Relaxed point defects in Cs3TiS3 (P-1)

Each is one defect in a periodic cell, named by the atoms that it adds and removes. Nearby atoms may have rearranged, and its site needn't be the most stable one. Unless it was free, the lattice is the bulk crystal's, which may come from another functional.

One Cs vacancy (Cs23S24Ti8, charge -1), relaxed in r2SCAN:
55
Lattice="1.714 -9.3929 7.9195 -9.7534 -1.8068 7.9826 -1.0268 -12.9458 -8.0092" pbc="T T T"
S -1.036 -12.687 -5.203
Ti -2.312 -14.681 -5.122
Cs -1.465 -8.77 -4.221
Ti -1.067 -13.129 -2.901
S -2.328 -15.115 -2.785
S -7.374 -13.346 -2.193
S -2.021 -5.965 -2.001
S -2.114 -11.414 -1.755
Cs -4.321 -17.328 -1.21
Cs -1.134 -20.974 -0.07
Cs -4.456 -13.507 -0.056
Cs -0.282 -16.243 -0.037
Cs -3.421 -8.697 -0.032
Cs -8.76 -15.74 0.086
Cs -0.382 -12.42 1.14
Cs -3.409 -4.887 1.126
S -2.585 -18.339 1.692
S -0.237 -3.43 1.715
S -5.561 -10.763 1.848
S -5.73 -16.323 1.884
S -0.39 -8.967 1.855
S -2.407 -14.65 2.672
Ti -3.648 -16.639 2.846
S -5.396 -7.072 2.799
Ti -6.668 -9.062 2.952
Cs -8.309 -17.887 3.844
Cs -6.248 -13.543 3.905
Cs -2.911 -10.516 3.933
Cs -5.994 -3.159 3.852
Cs -3.055 -21.039 3.985
Cs -0.785 -6.237 3.963
Ti -2.416 -15.071 5
Ti -5.396 -7.481 5.132
S -3.719 -17.057 5.167
S -6.678 -9.46 5.28
S -8.862 -20.692 5.958
S -8.724 -15.237 6.023
S -3.449 -13.331 6.128
S -3.296 -7.811 6.063
S -6.447 -5.766 6.278
Cs -0.26 -11.867 6.731
Cs -8.705 -11.786 6.736
Cs -5.828 -19.575 7.062
Cs -5.682 -15.54 7.829
Cs -8.752 -7.944 7.887
Cs -4.687 -10.623 7.968
Cs -4.729 -6.816 9.182
S -6.983 -12.808 9.629
S -1.662 -10.834 9.851
S -7.044 -18.094 9.952
S -6.788 -9.112 10.549
Ti -8.04 -11.089 10.757
Cs -7.417 -15.431 12.042
Ti -6.758 -9.476 12.883
S -8.015 -11.464 13.096

One Ti vacancy (Cs24S24Ti7, charge -2), relaxed in r2SCAN:
55
Lattice="1.714 -9.3929 7.9195 -9.7534 -1.8068 7.9826 -1.0268 -12.9458 -8.0092" pbc="T T T"
S -1.167 -12.996 -5.602
Cs -1.707 -8.705 -3.864
Cs -4.241 -11.914 -3.84
S -2.842 -15.539 -3.392
S -7.311 -13.125 -2.032
S -1.968 -5.827 -2.03
S -2.232 -11.078 -1.376
Cs -4.299 -17.424 -1.105
Cs -8.683 -16.075 -0.071
Cs -4.304 -13.426 -0.102
Cs -0.263 -16.08 0.009
Cs -3.462 -8.594 0.123
Cs -0.345 -12.375 1.115
Cs -8.877 -12.286 1.112
Cs -3.465 -4.883 1.056
S -0.339 -3.557 1.375
S -2.57 -18.37 1.781
S -5.77 -10.926 1.813
S -5.734 -16.342 1.918
S -0.329 -8.936 2.04
Ti -1.426 -1.904 2.505
S -2.384 -14.632 2.604
Ti -3.626 -16.615 2.852
S -5.405 -7.24 2.851
Ti -6.74 -9.207 2.979
Cs -3.023 -10.492 3.757
Cs -8.754 -17.373 3.966
Cs -0.706 -6.088 3.951
Cs -5.766 -2.937 3.964
Cs -6.139 -13.778 4.141
Ti -2.338 -14.924 4.945
S -3.605 -16.874 5.189
Ti -5.429 -7.588 5.168
S -6.718 -9.567 5.309
S -8.825 -20.55 6.079
S -3.375 -13.186 6.053
S -3.324 -7.881 6.067
S -6.444 -5.84 6.278
Cs -0.26 -11.803 6.43
S -8.141 -15.468 6.502
Cs -8.74 -12.158 6.585
Cs -5.795 -18.969 6.71
Cs -0.31 -7.981 7.766
Cs -4.826 -10.621 7.946
Cs -8.748 -8.181 7.85
Cs -5.403 -15.343 8.09
S -1.722 -10.855 9.444
Cs -4.712 -6.83 9.364
S -6.882 -12.732 9.835
S -7.133 -18.32 10.032
S -6.772 -9.041 10.654
Ti -7.981 -11.029 10.914
Cs -7.35 -15.508 11.95
Ti -6.686 -9.313 12.995
S -7.889 -11.312 13.259

One Ti vacancy (Cs24S24Ti7, charge -3, atomic moments summing to 0.7 μB), relaxed in r2SCAN:
55
Lattice="1.714 -9.3929 7.9195 -9.7534 -1.8068 7.9826 -1.0268 -12.9458 -8.0092" pbc="T T T"
S -1.128 -12.94 -5.68
Cs -4.2 -11.962 -3.87
Cs -1.706 -8.723 -3.861
S -2.93 -15.611 -3.357
S -7.321 -13.11 -2.034
S -1.964 -5.83 -2.036
S -2.228 -11.065 -1.349
Cs -4.322 -17.468 -1.082
Cs -4.297 -13.444 -0.144
Cs -0.293 -16.082 -0.032
Cs -3.444 -8.553 0.134
Cs -0.336 -12.389 1.115
Cs -8.886 -12.285 1.094
Cs -3.422 -4.803 1.093
S -0.268 -3.607 1.38
S -2.565 -18.373 1.791
S -5.762 -10.932 1.812
S -5.738 -16.352 1.935
S -0.326 -8.949 2.029
Ti -1.426 -1.892 2.518
S -2.386 -14.631 2.596
S -5.398 -7.243 2.833
Ti -3.624 -16.617 2.857
Ti -6.74 -9.207 2.969
Cs -3.001 -10.512 3.767
Cs -0.707 -6.058 3.927
Cs -5.694 -2.893 3.947
Cs -8.823 -17.348 3.955
Cs -6.15 -13.787 4.143
Ti -2.336 -14.923 4.941
Ti -5.434 -7.594 5.148
S -3.6 -16.878 5.197
S -6.725 -9.57 5.299
S -3.372 -13.183 6.047
S -3.33 -7.896 6.043
S -8.833 -20.55 6.07
S -6.448 -5.848 6.256
S -8.122 -15.471 6.523
Cs -0.236 -11.805 6.549
Cs -8.727 -12.148 6.612
Cs -5.811 -18.961 6.708
Cs -0.327 -8.003 7.779
Cs -4.811 -10.618 7.949
Cs -8.75 -8.148 7.862
Cs -7.686 -3.157 7.952
Cs -5.372 -15.322 8.088
S -1.801 -10.803 9.446
Cs -4.708 -6.848 9.356
S -6.876 -12.739 9.835
S -7.139 -18.308 10.028
S -6.778 -9.048 10.654
Ti -7.981 -11.036 10.911
Cs -7.364 -15.488 11.97
Ti -6.698 -9.32 12.994
S -7.903 -11.32 13.253

One interstitial Cs atom (Cs25S24Ti8, charge +1), relaxed in r2SCAN:
57
Lattice="1.714 -9.3929 7.9195 -9.7534 -1.8068 7.9826 -1.0268 -12.9458 -8.0092" pbc="T T T"
Ti -2.325 -14.721 -5.113
S -1.048 -12.735 -5.128
Cs -1.801 -8.739 -3.931
Cs -4.448 -11.978 -3.831
S -2.316 -15.064 -2.754
Ti -1.033 -13.081 -2.77
S -7.321 -13.131 -1.883
S -2.042 -5.996 -1.845
S -2.063 -11.411 -1.576
Cs -4.279 -17.242 -1.202
Cs -8.751 -16.073 -0.026
Cs -4.379 -13.533 0.121
Cs -0.37 -16.195 0.164
Cs -3.37 -8.734 0.159
Cs -8.839 -12.369 1.297
Cs -0.38 -12.318 1.319
Cs -3.443 -4.95 1.309
S -0.278 -3.451 1.703
S -2.771 -18.507 1.833
S -5.818 -16.448 1.981
S -0.305 -8.849 1.971
S -5.693 -11.023 2.1
S -8.91 -9.029 2.37
S -5.548 -7.299 2.606
S -2.373 -14.727 2.773
Ti -3.698 -16.678 2.902
Ti -6.74 -9.248 3.157
Cs -8.68 -17.636 3.932
Cs -5.698 -19.491 4.018
Cs -2.906 -10.53 3.985
Cs -5.978 -2.85 3.953
Cs -0.564 -6.119 4.066
Cs -6.126 -13.789 4.168
Ti -5.361 -7.418 4.95
Ti -2.397 -15.059 5.113
S -3.741 -17.004 5.255
S -6.555 -9.368 5.498
S -3.202 -7.649 5.763
S -6.409 -5.635 5.996
S -8.66 -20.483 6.201
S -8.735 -15.193 6.215
S -3.41 -13.316 6.227
Cs -0.239 -11.921 6.728
Cs -8.66 -11.705 6.801
Cs -5.585 -19.051 7.446
Cs -0.266 -8.045 7.895
Cs -8.734 -7.929 7.944
Cs -5.717 -15.305 7.991
Cs -4.651 -10.708 8.036
Cs -4.831 -6.968 8.595
S -6.965 -12.708 9.799
S -1.639 -10.865 9.82
S -6.657 -9.016 10.776
Ti -7.986 -10.97 10.913
Cs -7.475 -15.52 12.028
Ti -6.701 -9.351 13.126
S -8.012 -11.31 13.253

One interstitial Ti atom (Cs24S24Ti9, charge +2), loosely relaxed in r2SCAN:
57
Lattice="1.714 -9.3929 7.9195 -9.7534 -1.8068 7.9826 -1.0268 -12.9458 -8.0092" pbc="T T T"
S -0.849 -13.066 -5.413
Ti -2.365 -14.812 -5.114
Ti -0.937 -13.055 -3.065
S -2.384 -14.902 -2.766
S -1.843 -11.093 -2.285
S -2.198 -5.982 -1.689
S -7.554 -13.287 -1.491
Cs -4.259 -17.339 -1.424
Cs -0.366 -16.165 -0.073
Cs -3.36 -8.835 -0.112
Cs -3.138 -13.197 -0.015
Ti -6.386 -13.389 0.516
Cs -3.666 -4.848 1.303
S -5.562 -15.477 1.383
Cs 0.18 -12.456 1.351
Cs -9.553 -11.993 1.386
S -5.923 -11.292 1.543
S -2.79 -18.136 1.693
S -0.423 -3.701 1.848
S -0.186 -9.045 1.918
S -5.122 -7.603 2.627
Ti -3.659 -16.276 2.718
S -2.047 -14.566 2.846
Ti -6.697 -9.322 2.813
Cs -8.491 -17.922 3.841
Cs -0.046 -17.591 3.794
Cs -2.994 -10.649 3.76
Cs -0.928 -6.473 3.994
Cs -3.161 -21.187 4.134
Cs -5.902 -2.823 4.136
Cs -6.322 -13.628 4.273
S -4.056 -16.729 4.995
Ti -5.376 -7.71 4.98
Ti -2.472 -14.962 5.118
S -6.662 -9.682 5.129
S -3.359 -8.003 6.042
S -6.379 -5.923 6.04
S -9.021 -20.654 6.081
S -8.741 -15.287 6.096
S -3.469 -13.191 6.156
Cs -5.881 -19.13 6.705
Cs -0.332 -11.903 6.815
Cs -8.605 -11.777 6.814
Cs -5.603 -15.397 7.982
Cs -4.701 -10.601 8.018
Cs -0.444 -8.085 7.991
Cs -8.742 -8.032 7.988
Cs -7.888 -3.39 8.005
Cs -4.8 -6.723 9.048
S -7.002 -18.066 9.873
S -6.733 -12.755 9.904
S -1.69 -10.801 9.903
Ti -7.883 -11.049 10.942
S -6.495 -9.117 10.865
Cs -7.476 -15.568 12.183
Ti -6.855 -9.451 13.161
S -8.016 -11.475 13.258

One interstitial Ti atom (Cs24S24Ti9, charge -2), relaxed in r2SCAN:
57
Lattice="1.714 -9.3929 7.9195 -9.7534 -1.8068 7.9826 -1.0268 -12.9458 -8.0092" pbc="T T T"
S -1.07 -12.681 -5.328
Ti -2.308 -14.692 -5.15
Cs -1.32 -8.747 -3.944
Ti -1.047 -13.083 -2.99
S -2.291 -15.077 -2.82
S -7.313 -13.375 -2.079
S -2.092 -11.38 -1.803
S -1.934 -6.085 -1.767
Cs -4.271 -17.288 -1.19
Cs 0.058 -16.166 -0.47
Cs -4.394 -13.551 -0.178
Cs -3.357 -8.731 0.073
Cs -8.673 -12.403 1.088
Cs -0.503 -12.412 1.138
Cs -3.399 -4.925 1.197
S -5.606 -10.857 1.715
S -0.23 -3.498 1.748
S -2.361 -17.991 1.779
S -5.951 -16.334 1.769
S -0.369 -9.004 1.929
Ti -1.665 -15.725 2.374
S -5.446 -7.154 2.744
Ti -3.888 -16.503 2.944
S -3.139 -14.086 2.895
Ti -6.674 -9.166 2.861
Cs -8.295 -17.886 3.817
Cs -3.014 -21.052 3.937
Cs -5.97 -3.186 3.868
Cs -2.979 -10.636 3.954
Cs -0.682 -6.254 3.993
Cs -6.134 -13.462 4.135
Ti -2.268 -15.146 5.011
Ti -5.394 -7.573 5.071
S -6.652 -9.585 5.202
S -3.748 -16.991 5.273
S -8.683 -15.13 5.928
S -3.281 -7.812 6.024
S -8.722 -20.742 6.056
S -6.462 -5.874 6.218
S -3.318 -13.317 6.279
Cs -5.582 -19.353 6.706
Cs -0.212 -11.992 6.721
Cs -8.653 -11.807 6.879
Cs -5.648 -15.473 7.86
Cs -0.24 -8.051 7.855
Cs -8.714 -8.026 7.945
Cs -7.796 -3.178 7.927
Cs -4.67 -10.683 7.987
Cs -4.683 -6.835 9.123
S -6.997 -12.884 9.709
S -7.046 -18.335 9.797
S -1.664 -10.825 9.822
S -6.71 -9.151 10.58
Ti -8.006 -11.116 10.821
Cs -7.488 -15.663 11.967
Ti -6.677 -9.525 12.914
S -8.002 -11.467 13.157

One interstitial Ti atom (Cs24S24Ti9, charge -4), loosely relaxed in r2SCAN:
57
Lattice="1.714 -9.3929 7.9195 -9.7534 -1.8068 7.9826 -1.0268 -12.9458 -8.0092" pbc="T T T"
S -1.042 -12.779 -5.379
Ti -2.337 -14.76 -5.159
Cs -1.628 -8.615 -4.133
Ti -1.004 -13.189 -3.046
S -2.322 -15.143 -2.825
S -7.337 -13.224 -1.955
S -2.015 -5.843 -2.04
S -2.012 -11.455 -1.868
Cs -4.319 -17.453 -1.285
Cs -3.023 -8.678 -0.359
Cs -4.323 -13.505 -0.161
Cs -0.407 -16.208 -0.107
Cs -8.743 -16.126 0
Cs -0.221 -12.508 1.09
Cs -8.781 -12.241 1.096
Cs -3.611 -4.924 1.2
S -2.589 -18.34 1.636
S -5.465 -10.521 1.721
S -0.328 -3.591 1.704
S -5.763 -16.308 1.829
S -0.332 -9.072 1.817
Ti -4.771 -8.25 2.393
S -2.444 -14.558 2.594
Ti -3.645 -16.591 2.77
S -6.253 -6.573 2.918
Ti -6.946 -9.071 2.983
Cs -8.373 -18.074 3.777
Cs -6.072 -13.538 3.903
Cs -2.72 -10.613 3.945
Cs -3.034 -21.051 3.951
Cs -0.804 -6.371 3.985
Cs -6.047 -3.126 4.011
Ti -2.417 -14.989 4.928
Ti -5.308 -7.664 4.979
S -3.579 -17.041 5.088
S -6.754 -9.54 5.312
S -8.631 -15.3 5.856
S -3.48 -13.281 6.115
S -8.842 -20.679 6.156
S -3.25 -7.976 6.168
S -6.39 -5.839 6.331
Cs -8.636 -11.892 6.743
Cs -5.669 -19.146 6.757
Cs -0.309 -11.902 6.8
Cs -5.731 -15.442 7.775
Cs -0.272 -8.1 7.868
Cs -8.726 -8.016 7.857
Cs -4.702 -10.636 8.008
Cs -4.708 -6.844 9.123
S -6.909 -12.752 9.659
S -7.337 -18.214 9.788
S -1.722 -10.864 9.869
S -6.805 -9.019 10.68
Ti -8 -11.059 10.827
Cs -7.493 -15.332 12.102
Ti -6.742 -9.458 13.013
S -7.968 -11.494 13.172

One interstitial Ti atom (Cs24S24Ti9, charge -1, atomic moments summing to 0.8 μB), loosely relaxed in r2SCAN:
57
Lattice="1.714 -9.3929 7.9195 -9.7534 -1.8068 7.9826 -1.0268 -12.9458 -8.0092" pbc="T T T"
S -1.078 -12.682 -5.315
Ti -2.311 -14.692 -5.159
Cs -1.335 -8.716 -3.95
Ti -1.046 -13.076 -2.98
S -2.287 -15.072 -2.834
S -7.313 -13.379 -2.088
S -2.095 -11.384 -1.81
S -1.94 -6.065 -1.779
Cs -4.267 -17.281 -1.183
Cs 0.082 -16.17 -0.471
Cs -4.382 -13.565 -0.143
Cs -3.358 -8.733 0.068
Cs -8.674 -12.404 1.103
Cs -0.506 -12.444 1.145
Cs -3.395 -4.927 1.199
S -5.61 -10.862 1.711
S -0.232 -3.486 1.748
S -2.364 -17.996 1.766
S -5.946 -16.349 1.77
S -0.363 -8.99 1.938
Ti -1.636 -15.739 2.349
S -5.443 -7.166 2.748
Ti -3.881 -16.508 2.943
S -3.111 -14.09 2.909
Ti -6.665 -9.179 2.861
Cs -8.305 -17.875 3.805
Cs -3.003 -21.059 3.934
Cs -5.979 -3.199 3.866
Cs -2.988 -10.644 3.957
Cs -0.688 -6.251 4
Cs -6.105 -13.469 4.137
Ti -2.3 -15.138 5.02
Ti -5.395 -7.57 5.076
S -6.655 -9.576 5.201
S -3.792 -16.979 5.281
S -8.686 -15.126 5.906
S -8.728 -20.761 6.047
S -3.287 -7.811 6.017
S -6.455 -5.873 6.218
S -3.323 -13.312 6.312
Cs -5.6 -19.355 6.713
Cs -0.215 -11.994 6.708
Cs -8.654 -11.79 6.863
Cs -5.652 -15.465 7.876
Cs -8.716 -8.01 7.936
Cs -0.247 -8.049 7.859
Cs -7.788 -3.177 7.925
Cs -4.668 -10.675 7.973
Cs -4.679 -6.833 9.119
S -7 -12.868 9.708
S -7.026 -18.338 9.799
S -1.662 -10.823 9.835
S -6.714 -9.152 10.587
Ti -8.009 -11.116 10.818
Cs -7.494 -15.685 11.96
Ti -6.671 -9.527 12.919
S -7.995 -11.465 13.15

One interstitial S atom (Cs24S25Ti8, charge -2), loosely relaxed in r2SCAN:
57
Lattice="1.714 -9.3929 7.9195 -9.7534 -1.8068 7.9826 -1.0268 -12.9458 -8.0092" pbc="T T T"
S -0.966 -12.702 -5.201
Ti -2.262 -14.688 -5.115
Cs -1.498 -8.931 -4.086
Ti -1.056 -13.163 -2.873
S -2.322 -15.143 -2.803
S -7.315 -13.324 -2.106
S -2.135 -11.475 -1.732
S -2.006 -5.943 -1.638
Cs -4.327 -17.369 -1.196
Cs -0.237 -16.34 -0.146
Cs -4.477 -13.561 -0.133
Cs -8.666 -16.095 0.005
Cs -3.339 -8.673 0.01
Cs -8.705 -12.308 1.039
Cs -0.642 -12.606 1.316
Cs -3.408 -4.87 1.251
S -2.588 -18.355 1.617
S -5.626 -10.81 1.608
S -5.627 -16.31 1.816
S -0.166 -3.457 1.776
S -0.408 -9.01 2.021
Ti -3.319 -16.316 2.805
Ti -6.666 -9.161 2.8
S -5.433 -7.146 2.762
S -0.944 -15.569 2.947
S -3.394 -13.859 2.965
Cs -8.213 -17.784 3.818
Cs -3.001 -21.031 3.925
Cs -6.069 -3.255 3.904
Cs -3.127 -10.646 3.963
Cs -0.721 -6.242 4.045
Cs -6.289 -13.6 4.154
Ti -2.284 -14.949 4.89
S -3.614 -16.908 5.093
S -6.746 -9.589 5.146
Ti -5.468 -7.586 5.086
S -8.695 -20.662 6.004
S -3.372 -7.843 6.046
S -8.748 -15.287 6.1
S -6.543 -5.892 6.226
S -3.35 -13.285 6.358
Cs -5.542 -19.221 6.617
Cs -0.219 -11.916 6.725
Cs -8.752 -11.878 6.944
Cs -5.632 -15.445 7.885
Cs -8.756 -8.031 7.946
Cs -0.269 -8.044 7.895
Cs -4.711 -10.648 7.983
Cs -4.705 -6.761 9.22
S -6.976 -18.315 9.674
S -7.07 -12.921 9.787
S -1.611 -10.807 9.871
S -6.738 -9.198 10.578
Ti -8.049 -11.142 10.875
Cs -7.676 -15.929 11.977
Ti -6.676 -9.475 12.918
S -7.976 -11.405 13.225

One interstitial S atom (Cs24S25Ti8, charge -1, atomic moments summing to 0.8 μB), loosely relaxed in r2SCAN:
57
Lattice="1.714 -9.3929 7.9195 -9.7534 -1.8068 7.9826 -1.0268 -12.9458 -8.0092" pbc="T T T"
S -0.973 -12.695 -5.199
Ti -2.264 -14.688 -5.119
Cs -1.457 -8.957 -4.087
Ti -1.055 -13.161 -2.872
S -2.316 -15.144 -2.806
S -7.319 -13.326 -2.098
S -2.137 -11.476 -1.725
S -2.024 -5.929 -1.659
Cs -4.346 -17.375 -1.261
Cs -0.219 -16.328 -0.164
Cs -4.474 -13.55 -0.152
Cs -8.683 -16.091 -0.01
Cs -3.332 -8.693 0.055
Cs -8.713 -12.304 1.039
Cs -0.617 -12.59 1.307
Cs -3.391 -4.866 1.282
S -2.609 -18.323 1.614
S -5.625 -10.822 1.626
S -5.601 -16.315 1.82
S -0.165 -3.453 1.768
S -0.405 -9.011 2.01
Ti -3.364 -16.353 2.752
Ti -6.668 -9.166 2.809
S -5.424 -7.157 2.761
S -0.994 -15.597 2.967
S -3.41 -13.901 3.002
Cs -8.251 -17.811 3.829
Cs -3.008 -21.073 3.92
Cs -6.07 -3.244 3.898
Cs -3.109 -10.608 3.961
Cs -0.716 -6.25 4.047
Cs -6.33 -13.561 4.155
Ti -2.259 -14.924 4.938
S -3.595 -16.882 5.065
Ti -5.468 -7.592 5.086
S -6.753 -9.592 5.152
S -8.696 -20.664 6.016
S -8.746 -15.28 6.1
S -3.379 -7.852 6.057
S -6.536 -5.892 6.225
S -3.319 -13.305 6.343
Cs -5.538 -19.23 6.617
Cs -0.198 -11.888 6.754
Cs -8.751 -11.865 6.94
Cs -5.655 -15.454 7.917
Cs -0.263 -8.046 7.884
Cs -4.72 -10.646 7.985
Cs -8.733 -8.03 7.952
Cs -4.727 -6.782 9.2
S -6.98 -18.308 9.686
S -7.07 -12.916 9.775
S -1.613 -10.815 9.867
S -6.735 -9.191 10.581
Ti -8.046 -11.138 10.868
Cs -7.625 -15.892 11.974
Ti -6.677 -9.472 12.92
S -7.975 -11.406 13.217

Cs in place of one Ti atom (Cs25S24Ti7, charge -1), loosely relaxed in r2SCAN:
56
Lattice="1.714 -9.3929 7.9195 -9.7534 -1.8068 7.9826 -1.0268 -12.9458 -8.0092" pbc="T T T"
S -1.266 -13.004 -5.984
Cs -4.48 -11.816 -3.804
Cs -1.768 -8.685 -3.754
S -2.823 -15.445 -3.469
Cs -0.616 -12.974 -2.878
S -7.334 -13.082 -2.063
S -1.974 -5.781 -2.067
Cs -4.231 -17.374 -1.121
S -2.32 -11.056 -1.139
Cs -4.475 -13.428 0.015
Cs -0.237 -16.25 0.19
Cs -3.591 -8.534 0.183
Cs -3.459 -4.882 1.014
Cs -8.895 -12.266 1.056
Cs -0.287 -12.437 1.291
S -0.368 -3.584 1.328
S -2.574 -18.424 1.82
S -5.75 -16.416 1.913
S -5.842 -10.951 1.893
S -0.325 -8.926 1.998
S -8.929 -8.989 2.279
Ti -1.48 -1.915 2.369
S -2.435 -14.669 2.569
S -5.476 -7.247 2.841
Ti -3.645 -16.661 2.859
Ti -6.793 -9.224 3.051
Cs -3.045 -10.5 3.71
Cs -8.472 -17.963 3.752
Cs -0.776 -6.116 3.921
Cs -5.782 -2.935 3.964
Cs -6.15 -13.879 4.188
Ti -2.349 -14.917 4.917
S -3.592 -16.887 5.198
Ti -5.426 -7.567 5.152
S -6.71 -9.537 5.38
S -3.384 -13.171 6.009
S -3.299 -7.855 5.972
S -8.871 -20.565 6.082
S -6.387 -5.797 6.268
Cs -0.282 -11.755 6.383
S -7.9 -15.948 6.541
Cs -5.856 -18.86 6.829
Cs -8.673 -11.89 6.915
Cs -0.378 -7.941 7.654
Cs -8.742 -8.065 7.819
Cs -4.789 -10.599 7.909
Cs -7.626 -3.108 7.863
Cs -5.325 -15.228 8.133
Cs -4.632 -6.902 9.207
S -1.8 -10.879 9.405
S -6.874 -12.67 9.803
S -6.825 -8.921 10.64
Ti -7.976 -10.959 10.884
Cs -7.294 -15.469 11.973
Ti -6.708 -9.28 12.969
S -7.88 -11.293 13.208

Cs in place of one Ti atom (Cs25S24Ti7, charge -3), loosely relaxed in r2SCAN:
56
Lattice="1.714 -9.3929 7.9195 -9.7534 -1.8068 7.9826 -1.0268 -12.9458 -8.0092" pbc="T T T"
S -1.232 -12.983 -6.01
Cs -4.491 -11.831 -3.862
Cs -1.74 -8.656 -3.793
S -2.994 -15.56 -3.46
Cs -0.767 -13.182 -2.852
S -7.351 -13.072 -2.044
S -1.956 -5.79 -2.033
S -2.308 -11.012 -1.198
Cs -4.281 -17.42 -1.087
Cs -4.46 -13.447 -0.007
Cs -0.26 -16.271 0.179
Cs -3.512 -8.467 0.208
Cs -3.457 -4.813 1.036
Cs -8.893 -12.274 1.069
Cs -0.279 -12.42 1.268
S -0.285 -3.615 1.397
S -2.588 -18.431 1.824
S -5.763 -16.401 1.92
S -5.805 -10.957 1.876
S -0.329 -8.937 1.98
S -8.915 -8.967 2.227
Ti -1.487 -1.908 2.395
S -2.402 -14.674 2.554
S -5.443 -7.23 2.813
Ti -3.648 -16.649 2.872
Ti -6.766 -9.207 3.026
Cs -8.437 -17.973 3.728
Cs -3.014 -10.498 3.764
Cs -0.797 -6.096 3.924
Cs -5.698 -2.899 3.949
Cs -6.135 -13.848 4.174
Ti -2.334 -14.92 4.913
Ti -5.446 -7.577 5.125
S -3.594 -16.884 5.22
S -6.727 -9.55 5.358
S -3.359 -13.151 6.016
S -3.315 -7.853 5.984
S -8.879 -20.566 6.082
S -6.424 -5.797 6.236
S -7.894 -15.906 6.528
Cs -0.221 -11.788 6.512
Cs -5.876 -18.86 6.837
Cs -8.655 -11.905 6.909
Cs -0.393 -7.958 7.674
Cs -8.737 -8.047 7.814
Cs -4.77 -10.575 7.906
Cs -7.647 -3.134 7.886
Cs -5.261 -15.201 8.129
Cs -4.674 -6.881 9.181
S -1.839 -10.796 9.415
S -6.857 -12.677 9.803
S -6.835 -8.917 10.644
Ti -7.974 -10.962 10.883
Cs -7.329 -15.464 11.975
Ti -6.729 -9.306 12.97
S -7.908 -11.315 13.206

Cs in place of one Ti atom (Cs25S24Ti7, charge -2, atomic moments summing to 0.7 μB), loosely relaxed in r2SCAN:
56
Lattice="1.714 -9.3929 7.9195 -9.7534 -1.8068 7.9826 -1.0268 -12.9458 -8.0092" pbc="T T T"
S -1.197 -12.874 -5.681
Cs -4.402 -11.724 -3.839
Cs -1.622 -8.683 -3.747
Cs -1.204 -13.709 -2.517
S -1.963 -5.749 -2.046
S -2.243 -11.036 -1.215
Cs -4.268 -17.535 -1.105
Cs -8.703 -16.061 -0.048
Cs -4.502 -13.385 -0.006
Cs -0.141 -16.23 0.233
Cs -3.442 -8.446 0.182
Cs -8.966 -12.196 1.071
Cs -3.49 -4.701 1.155
Cs -0.219 -12.433 1.287
S -0.263 -3.516 1.332
S -2.438 -18.347 1.816
S -5.837 -10.856 1.762
S -5.676 -16.445 1.908
S -0.319 -9 2.006
Ti -1.54 -1.854 2.375
S -2.425 -14.595 2.58
Ti -3.573 -16.629 2.852
S -5.414 -7.192 2.877
Ti -6.759 -9.145 2.977
Cs -8.392 -17.869 3.667
Cs -3.039 -10.589 3.672
Cs -0.797 -6.096 3.866
Cs -5.785 -2.841 3.967
Cs -6.14 -13.813 4.078
S -2.327 -2.941 4.308
Ti -2.333 -14.902 4.934
S -3.536 -16.899 5.189
Ti -5.419 -7.633 5.174
S -6.763 -9.58 5.288
S -5.635 -22.364 5.848
S -8.888 -20.491 6.032
S -3.406 -13.188 6.028
S -3.295 -7.998 5.975
S -7.95 -15.691 6.383
S -6.377 -5.913 6.372
Cs -0.31 -11.705 6.484
Cs -5.868 -18.83 6.746
Cs -8.624 -12.107 6.764
Cs -0.314 -7.947 7.712
Cs -8.771 -8.103 7.846
Cs -4.84 -10.66 7.871
Cs -5.316 -15.284 8.118
Cs -4.446 -7.094 9.294
S -1.876 -10.572 9.367
S -6.868 -12.721 9.82
S -7.164 -18.194 10.085
S -6.832 -8.958 10.623
Ti -7.969 -10.997 10.882
Cs -7.269 -15.407 12.093
Ti -6.727 -9.248 12.96
S -7.863 -11.289 13.222

Cs in place of one S atom (Cs25S23Ti8, charge +1), loosely relaxed in r2SCAN:
56
Lattice="1.714 -9.3929 7.9195 -9.7534 -1.8068 7.9826 -1.0268 -12.9458 -8.0092" pbc="T T T"
S -1.087 -12.789 -5.356
Ti -2.412 -14.757 -5.132
Cs -1.677 -8.663 -4.044
Ti -1.316 -13.128 -3.073
S -2.02 -15.355 -2.838
S -2.03 -5.873 -2.031
S -7.437 -13.362 -1.911
S -2.128 -11.416 -1.749
Cs -4.402 -17.255 -1.194
Cs -4.397 -13.521 -0.123
Cs -3.283 -8.613 -0.06
Cs -1.376 -21.029 -0.023
Cs -0.397 -16.23 0.124
Cs -8.847 -16.09 0.052
Cs -3.379 -4.88 1.141
Cs -0.493 -12.304 1.232
Cs -8.812 -12.258 1.268
S -5.525 -10.634 1.581
S -0.414 -3.486 1.555
S -2.677 -18.285 1.758
S -0.394 -8.859 1.922
S -5.854 -16.279 2.046
S -2.521 -14.557 2.698
Ti -6.609 -9.033 2.848
Ti -3.718 -16.574 2.898
S -5.249 -7.1 2.892
Cs -8.727 -18.736 3.451
Cs -5.769 -13.037 3.805
Cs -2.894 -10.322 3.909
Cs -3.141 -21.107 3.98
Cs -6.083 -3.113 3.98
Cs -0.959 -6.266 4.153
Ti -2.428 -14.958 5.025
S -6.6 -9.613 5.145
S -3.708 -16.924 5.246
Cs -7.116 -16.133 5.179
Ti -5.417 -7.562 5.182
S -8.853 -20.717 6.239
S -3.471 -13.256 6.184
S -3.348 -7.838 6.176
S -6.499 -5.877 6.31
Cs -5.587 -19.382 6.715
Cs -0.396 -11.799 6.733
Cs -8.736 -11.74 6.789
Cs -8.807 -8 7.875
Cs -4.754 -10.601 8.047
Cs -5.345 -15.3 8.31
Cs -4.707 -6.823 9.18
S -7.064 -12.747 9.719
S -6.98 -18.094 9.811
S -1.815 -10.902 9.967
S -6.785 -9.059 10.751
Ti -8.078 -11.021 10.869
Cs -7.471 -15.465 12.061
Ti -6.791 -9.488 13.092
S -8.099 -11.434 13.188
